Relaxed structures from a DFT study of Zr on Zn's site in ZnO (P63mc)

They can include metastable forms and reference structures, such as a clean host or a free molecule. Learned potentials proposed many of the starting structures, and made any amorphous part.

A periodic cell (O70Zn69Zr, charge +2), relaxed in HSE06:
140
Lattice="0 11.2562 -5.221 8.1234 -8.4421 -5.221 -8.1234 -8.4421 -5.221" pbc="T T T"
O 0.004 -3.781 -13.696
O -0.005 -9.384 -13.63
Zn 0.005 -7.486 -13.072
Zn -1.626 -4.705 -13.061
Zn 1.643 -4.706 -13.062
Zn -3.328 -1.964 -13.048
Zn 0.077 -1.964 -13.048
Zn 3.271 -1.883 -13.046
O -1.625 0.938 -11.169
O 0.02 -13.148 -11.066
O 1.649 -10.324 -11.066
O -3.257 -7.478 -11.071
O 0.006 -7.477 -11.071
O 3.256 -7.502 -11.068
O -1.626 -4.676 -11.077
O 1.628 -4.675 -11.08
O -3.246 -1.866 -11.087
O -0.005 -1.866 -11.087
O 3.25 -1.866 -11.062
O -4.857 0.935 -11.082
O 1.606 0.935 -11.082
O 4.868 0.928 -11.057
O -1.625 -10.316 -10.917
Zn -1.626 -12.269 -10.564
Zn 0.064 -9.341 -10.561
Zn 0.008 -15.039 -10.464
Zn 1.645 -12.204 -10.455
Zn -1.626 -6.545 -10.46
Zn 1.647 -6.544 -10.458
Zn 6.498 1.869 -10.45
Zn -3.256 -3.759 -10.446
Zn 0.005 -3.76 -10.446
Zn 3.253 -3.746 -10.446
Zn -1.625 -1.011 -10.403
Zn -4.88 -0.943 -10.435
Zn 1.63 -0.944 -10.435
Zn 4.877 -0.942 -10.415
Zn -6.504 1.871 -10.444
Zn -3.31 1.915 -10.396
Zn 0.06 1.915 -10.395
Zn 3.253 1.871 -10.444
O -1.626 -12.218 -8.464
O 1.618 -12.191 -8.459
O -3.269 -9.369 -8.463
O 0.018 -9.369 -8.464
O 3.272 -9.371 -8.464
O -4.894 -6.551 -8.471
O -1.626 -6.578 -8.467
O 1.643 -6.551 -8.471
O 4.877 -6.563 -8.455
O -3.247 -3.75 -8.468
O -0.004 -3.75 -8.468
O -6.497 -3.746 -8.459
O 3.246 -3.746 -8.459
O -4.861 -0.936 -8.461
O -1.625 -0.928 -8.464
O 1.61 -0.936 -8.46
O -6.483 1.867 -8.464
O -3.239 1.879 -8.456
O -0.012 1.879 -8.455
O 3.232 1.867 -8.464
O 6.498 1.871 -8.462
O -4.866 4.69 -8.457
O -1.625 4.693 -8.45
O 1.615 4.69 -8.457
O 4.868 4.662 -8.475
O 6.498 -3.739 -8.404
O 4.877 -0.942 -8.409
Zr -1.625 -10.319 -7.929
Zn 4.867 0.956 -7.851
Zn -4.985 -10.344 -7.821
Zn 1.734 -10.343 -7.821
Zn 4.894 -10.325 -7.822
Zn 3.262 -7.496 -7.834
Zn -3.284 -7.395 -7.82
Zn 0.033 -7.394 -7.82
Zn -4.876 -4.671 -7.834
Zn -1.625 -4.675 -7.835
Zn 1.626 -4.671 -7.834
Zn 4.857 -4.696 -7.847
Zn -6.479 -1.878 -7.845
Zn -3.247 -1.881 -7.824
Zn -0.004 -1.881 -7.824
Zn 3.228 -1.878 -7.845
Zn 6.498 -1.871 -7.799
Zn -4.867 0.932 -7.824
Zn -1.625 0.938 -7.806
Zn 1.616 0.932 -7.824
Zn 3.229 3.736 -7.841
Zn -3.242 3.761 -7.808
Zn -0.009 3.762 -7.808
Zn -1.625 6.567 -7.808
Zn 1.602 6.559 -7.825
O -6.481 -7.515 -5.852
O -3.239 -7.512 -5.86
O -0.012 -7.512 -5.86
O 3.23 -7.515 -5.852
O 6.498 -7.511 -5.851
O -4.862 -4.695 -5.851
O -1.625 -4.7 -5.857
O 1.611 -4.695 -5.851
O 3.244 3.767 -5.859
O 4.852 -4.706 -5.845
O -3.239 -1.884 -5.849
O -0.011 -1.884 -5.849
O 3.224 -1.882 -5.845
O -1.625 0.935 -5.838
O 1.617 0.94 -5.847
O -3.243 3.757 -5.829
O -0.008 3.758 -5.829
O -1.625 6.566 -5.82
O 1.623 6.576 -5.841
O 0.004 9.37 -5.836
Zn 4.808 -0.899 -5.34
Zn -4.875 -6.56 -5.215
Zn -1.626 -6.553 -5.201
Zn 1.624 -6.56 -5.215
Zn 4.864 -6.597 -5.243
Zn -3.24 -3.754 -5.216
Zn -0.011 -3.754 -5.216
Zn 3.227 -3.761 -5.234
Zn -4.843 -0.931 -5.23
Zn -1.625 -0.94 -5.213
Zn 1.592 -0.931 -5.23
Zn -3.244 1.879 -5.217
Zn -0.007 1.88 -5.217
Zn 3.226 1.898 -5.237
Zn -1.625 4.696 -5.188
Zn 1.62 4.696 -5.225
Zn -0.005 7.5 -5.194
O -3.246 -3.753 -3.232
O -0.005 -3.753 -3.232
O 3.254 -3.749 -3.239
O -1.625 -0.937 -3.231
O 1.601 -0.929 -3.243
O -0.004 1.879 -3.234
Zn -0.021 -1.883 -2.601
Zn -1.625 0.937 -2.616
Zn 1.611 0.946 -2.613
Zn 0.015 3.746 -2.626

A periodic cell (O70Zn69Zr, charge +2), relaxed in DD-r2SCAN (23.1% exact exchange):
140
Lattice="0 11.1744 -5.1763 8.0644 -8.3808 -5.1763 -8.0644 -8.3808 -5.1763" pbc="T T T"
O 0.006 -3.76 -13.586
O -0.007 -9.319 -13.505
Zn 0.007 -7.429 -12.968
Zn -1.613 -4.672 -12.959
Zn 1.634 -4.674 -12.958
Zn -3.303 -1.954 -12.946
Zn 0.076 -1.954 -12.946
Zn 3.247 -1.868 -12.939
O -1.613 0.931 -11.097
O 0.026 -13.056 -10.976
O 1.644 -10.252 -10.976
O -3.234 -7.418 -10.983
O 0.007 -7.417 -10.983
O 3.234 -7.447 -10.979
O -1.613 -4.639 -10.99
O 1.617 -4.638 -10.992
O -3.221 -1.851 -11
O -0.005 -1.851 -11
O 3.229 -1.85 -10.969
O -4.818 0.928 -10.994
O 1.592 0.927 -10.994
O 4.832 0.918 -10.963
O -1.613 -10.241 -10.785
Zn -1.613 -12.194 -10.481
Zn 0.077 -9.266 -10.478
Zn 0.012 -14.934 -10.383
Zn 1.638 -12.117 -10.371
Zn -1.613 -6.494 -10.378
Zn 1.638 -6.493 -10.377
Zn -3.232 -3.729 -10.365
Zn 0.005 -3.729 -10.365
Zn 3.23 -3.717 -10.364
Zn -4.843 -0.936 -10.355
Zn 1.617 -0.936 -10.355
Zn -6.452 1.855 -10.362
Zn 3.226 1.855 -10.362
Zn 6.451 1.854 -10.368
Zn -1.613 -0.993 -10.329
Zn 4.843 -0.936 -10.322
Zn -3.276 1.896 -10.318
Zn 0.049 1.896 -10.318
O -1.613 -12.151 -8.404
O 1.606 -12.103 -8.391
O -3.263 -9.29 -8.403
O 0.037 -9.29 -8.403
O 3.254 -9.302 -8.398
O -4.861 -6.501 -8.406
O -1.613 -6.534 -8.4
O 1.635 -6.5 -8.406
O 4.843 -6.515 -8.387
O -6.448 -3.718 -8.392
O -3.222 -3.724 -8.402
O -0.005 -3.724 -8.402
O 3.222 -3.717 -8.392
O -4.822 -0.929 -8.394
O -1.613 -0.918 -8.402
O 1.596 -0.929 -8.394
O -6.432 1.851 -8.397
O -3.211 1.866 -8.39
O -0.015 1.866 -8.39
O 3.206 1.851 -8.397
O 6.451 1.855 -8.396
O 4.832 4.621 -8.41
O -4.828 4.656 -8.388
O -1.613 4.66 -8.381
O 1.602 4.656 -8.388
O 6.451 -3.708 -8.323
O 4.845 -0.938 -8.329
Zr -1.613 -10.244 -7.906
Zn -4.951 -10.266 -7.763
Zn 1.725 -10.266 -7.763
Zn 4.859 -10.253 -7.758
Zn 3.239 -7.442 -7.775
Zn -3.264 -7.34 -7.761
Zn 0.037 -7.34 -7.762
Zn 4.819 -4.662 -7.786
Zn -4.839 -4.636 -7.774
Zn -1.613 -4.644 -7.776
Zn 1.613 -4.636 -7.774
Zn -6.426 -1.864 -7.784
Zn -3.219 -1.868 -7.766
Zn -0.007 -1.868 -7.766
Zn 3.2 -1.864 -7.784
Zn -4.826 0.925 -7.765
Zn 1.6 0.925 -7.765
Zn 4.831 0.952 -7.791
Zn 3.204 3.707 -7.782
Zn 1.591 6.512 -7.763
Zn 6.451 -1.857 -7.714
Zn -1.613 0.93 -7.743
Zn -3.216 3.733 -7.746
Zn -0.01 3.734 -7.746
Zn -1.613 6.519 -7.742
O -6.429 -7.463 -5.807
O -3.213 -7.46 -5.816
O -0.013 -7.46 -5.816
O 3.203 -7.463 -5.808
O 6.451 -7.458 -5.806
O -4.822 -4.664 -5.805
O -1.613 -4.668 -5.813
O 1.596 -4.664 -5.806
O 4.812 -4.675 -5.8
O -3.213 -1.872 -5.806
O -0.013 -1.872 -5.806
O 3.195 -1.871 -5.8
O -1.613 0.926 -5.79
O 1.604 0.934 -5.803
O -3.216 3.731 -5.781
O -0.01 3.731 -5.781
O 3.221 3.743 -5.816
O -1.613 6.518 -5.768
O 1.61 6.531 -5.793
O 0.006 9.299 -5.786
Zn 4.761 -0.885 -5.302
Zn 4.827 -6.553 -5.207
Zn -4.835 -6.515 -5.177
Zn -1.613 -6.507 -5.163
Zn 1.608 -6.515 -5.177
Zn -3.213 -3.729 -5.177
Zn -0.013 -3.728 -5.177
Zn 3.2 -3.737 -5.195
Zn -4.802 -0.925 -5.193
Zn -1.613 -0.935 -5.172
Zn 1.576 -0.925 -5.193
Zn -3.219 1.866 -5.178
Zn -0.007 1.866 -5.178
Zn 3.2 1.888 -5.201
Zn 1.608 4.664 -5.188
Zn -1.613 4.663 -5.139
Zn -0.005 7.444 -5.146
O -3.221 -3.727 -3.208
O -0.005 -3.727 -3.208
O 3.232 -3.722 -3.215
O -1.613 -0.932 -3.206
O 1.584 -0.922 -3.221
O -0.005 1.866 -3.21
Zn -0.021 -1.872 -2.582
Zn -1.613 0.929 -2.601
Zn 1.599 0.939 -2.599
Zn 0.019 3.719 -2.61

A periodic cell (O70Zn69Zr, charge +2), relaxed in r2SCAN:
140
Lattice="0 11.2083 -5.2113 8.0889 -8.4062 -5.2113 -8.0889 -8.4062 -5.2113" pbc="T T T"
O 0.005 -3.77 -13.682
O -0.006 -9.346 -13.606
Zn 0.007 -7.453 -13.052
Zn -1.618 -4.686 -13.043
Zn 1.639 -4.687 -13.043
Zn -3.313 -1.96 -13.031
Zn 0.077 -1.959 -13.031
Zn 3.256 -1.874 -13.025
O -1.618 0.934 -11.15
O 0.026 -13.095 -11.053
O 1.648 -10.283 -11.053
O 3.244 -7.47 -11.056
O -3.243 -7.441 -11.06
O 0.007 -7.44 -11.06
O -1.618 -4.653 -11.067
O 1.622 -4.652 -11.069
O -3.231 -1.856 -11.077
O -0.005 -1.856 -11.076
O -4.833 0.93 -11.07
O 1.597 0.93 -11.07
O 3.239 -1.857 -11.048
O 4.847 0.921 -11.042
O -1.618 -10.273 -10.886
Zn 0.011 -14.979 -10.451
Zn -1.618 -12.226 -10.548
Zn 0.073 -9.296 -10.545
Zn 1.643 -12.154 -10.438
Zn -1.618 -6.514 -10.446
Zn 1.642 -6.513 -10.445
Zn -3.242 -3.74 -10.433
Zn 0.005 -3.74 -10.433
Zn 3.24 -3.729 -10.431
Zn -1.618 -1 -10.389
Zn -4.858 -0.939 -10.421
Zn 1.623 -0.94 -10.421
Zn 4.858 -0.94 -10.391
Zn -6.472 1.86 -10.43
Zn -3.289 1.903 -10.38
Zn 0.053 1.903 -10.379
Zn 3.236 1.86 -10.43
Zn 6.471 1.859 -10.436
O -1.618 -12.187 -8.463
O 1.612 -12.14 -8.452
O -3.272 -9.319 -8.462
O 0.037 -9.319 -8.463
O 3.263 -9.33 -8.458
O -1.618 -6.552 -8.461
O -4.876 -6.521 -8.466
O 1.64 -6.521 -8.466
O -6.467 -3.729 -8.452
O -3.231 -3.735 -8.462
O -0.004 -3.735 -8.462
O 3.232 -3.729 -8.453
O -4.837 -0.932 -8.453
O -1.618 -0.922 -8.456
O 1.602 -0.932 -8.454
O -6.453 1.857 -8.457
O 3.217 1.857 -8.457
O 6.471 1.861 -8.456
O 4.847 4.636 -8.471
O 4.858 -6.535 -8.447
O 6.471 -3.72 -8.389
O 4.859 -0.94 -8.395
O -3.222 1.872 -8.445
O -0.013 1.873 -8.445
O -4.843 4.67 -8.449
O -1.618 4.674 -8.442
O 1.607 4.67 -8.449
Zr -1.618 -10.276 -7.933
Zn -4.966 -10.298 -7.813
Zn 1.73 -10.297 -7.813
Zn 4.874 -10.284 -7.809
Zn 3.249 -7.464 -7.824
Zn -3.272 -7.363 -7.811
Zn 0.037 -7.362 -7.811
Zn -1.618 -4.658 -7.826
Zn 4.836 -4.675 -7.836
Zn -4.854 -4.65 -7.824
Zn 1.618 -4.65 -7.824
Zn -6.448 -1.869 -7.833
Zn -3.231 -1.874 -7.814
Zn -0.005 -1.874 -7.814
Zn 3.212 -1.87 -7.834
Zn 6.471 -1.862 -7.766
Zn -4.843 0.928 -7.814
Zn -1.618 0.934 -7.792
Zn 1.607 0.928 -7.814
Zn 4.846 0.953 -7.841
Zn -3.226 3.746 -7.795
Zn -0.01 3.747 -7.795
Zn 3.214 3.719 -7.832
Zn -1.618 6.539 -7.794
Zn 1.596 6.532 -7.814
O -3.223 -7.483 -5.858
O -0.014 -7.483 -5.858
O -1.618 -4.682 -5.856
O 3.231 3.754 -5.858
O -6.449 -7.486 -5.85
O 3.213 -7.486 -5.85
O 6.471 -7.481 -5.849
O -4.837 -4.678 -5.848
O 1.601 -4.678 -5.849
O 4.827 -4.689 -5.842
O -3.223 -1.878 -5.847
O -0.013 -1.878 -5.847
O 3.205 -1.877 -5.842
O -1.618 0.929 -5.832
O 1.609 0.937 -5.844
O -3.227 3.742 -5.824
O -0.009 3.743 -5.824
O -1.618 6.538 -5.814
O 1.615 6.55 -5.837
O 0.006 9.328 -5.831
Zn 4.78 -0.89 -5.334
Zn 4.842 -6.573 -5.24
Zn -4.85 -6.535 -5.209
Zn -1.618 -6.527 -5.195
Zn 1.613 -6.536 -5.21
Zn -3.224 -3.74 -5.209
Zn -0.013 -3.74 -5.209
Zn 3.21 -3.748 -5.227
Zn -4.818 -0.928 -5.225
Zn -1.618 -0.937 -5.205
Zn 1.582 -0.927 -5.225
Zn -3.229 1.872 -5.21
Zn -0.007 1.872 -5.21
Zn 3.21 1.894 -5.233
Zn -1.618 4.678 -5.173
Zn 1.613 4.678 -5.219
Zn -0.005 7.467 -5.18
O -3.231 -3.738 -3.234
O -0.005 -3.738 -3.234
O 3.241 -3.733 -3.241
O -1.618 -0.934 -3.232
O 1.59 -0.924 -3.247
O -0.005 1.872 -3.236
Zn -0.021 -1.877 -2.597
Zn -1.618 0.932 -2.616
Zn 1.604 0.942 -2.612
Zn 0.017 3.731 -2.624
